Relaxed point defects in VCu3Se4 (P-43m)

Each is one defect in a periodic cell, named by the atoms that it adds and removes. Nearby atoms may have rearranged, and its site needn't be the most stable one. Unless it was free, the lattice is the bulk crystal's, which may come from another functional.

One Se vacancy (Cu24Se31V8), relaxed in r2SCAN+rVV10:
63
Lattice="11.0643 0 0 0 11.0643 0 0 0 11.0643" pbc="T T T"
V 5.411 0.033 0.033
Cu 5.472 2.772 0.009
V 0.033 5.411 0.033
Cu 2.772 5.472 0.009
V 5.535 5.535 0.032
Cu 8.327 5.424 0.08
Cu 5.424 8.327 0.08
Cu 2.404 0.247 0.247
Cu 0.247 2.404 0.247
Se 6.833 1.361 1.361
Se 9.799 4.009 1.383
Se 4.193 4.193 1.42
Se 1.361 6.833 1.361
Se 6.907 6.907 1.352
Se 9.704 9.704 1.351
Se 4.009 9.799 1.383
Cu 0.247 0.247 2.404
Cu 5.472 0.009 2.772
Cu 0.009 5.472 2.772
Cu 5.568 5.568 2.795
Se 9.799 1.383 4.009
Se 1.383 9.799 4.009
Se 4.193 1.42 4.193
Se 1.42 4.193 4.193
Se 6.918 4.204 4.204
Se 4.204 6.918 4.204
Se 9.74 6.873 4.158
Se 6.873 9.74 4.158
V 0.033 0.033 5.411
Cu 8.327 0.08 5.424
Cu 0.08 8.327 5.424
Cu 2.772 0.009 5.472
V 5.535 0.032 5.535
Cu 0.009 2.772 5.472
V 0.032 5.535 5.535
Cu 5.568 2.795 5.568
Cu 2.795 5.568 5.568
V 5.561 5.561 5.561
Cu 8.329 5.56 5.56
Cu 5.56 8.329 5.56
Se 9.733 9.733 6.744
Se 1.361 1.361 6.833
Se 6.907 1.352 6.907
Se 4.204 4.204 6.918
Se 9.74 4.158 6.873
Se 1.352 6.907 6.907
Se 6.92 6.92 6.92
Se 4.158 9.74 6.873
Cu 11.06 11.06 8.208
Cu 5.424 0.08 8.327
Cu 0.08 5.424 8.327
Cu 5.56 5.56 8.329
Se 9.704 1.351 9.704
Se 6.873 4.158 9.74
Se 9.733 6.744 9.733
Se 4.158 6.873 9.74
Se 1.351 9.704 9.704
Se 6.744 9.733 9.733
Se 4.009 1.383 9.799
Se 1.383 4.009 9.799
V 10.926 10.926 10.926
Cu 11.06 8.208 11.06
Cu 8.208 11.06 11.06
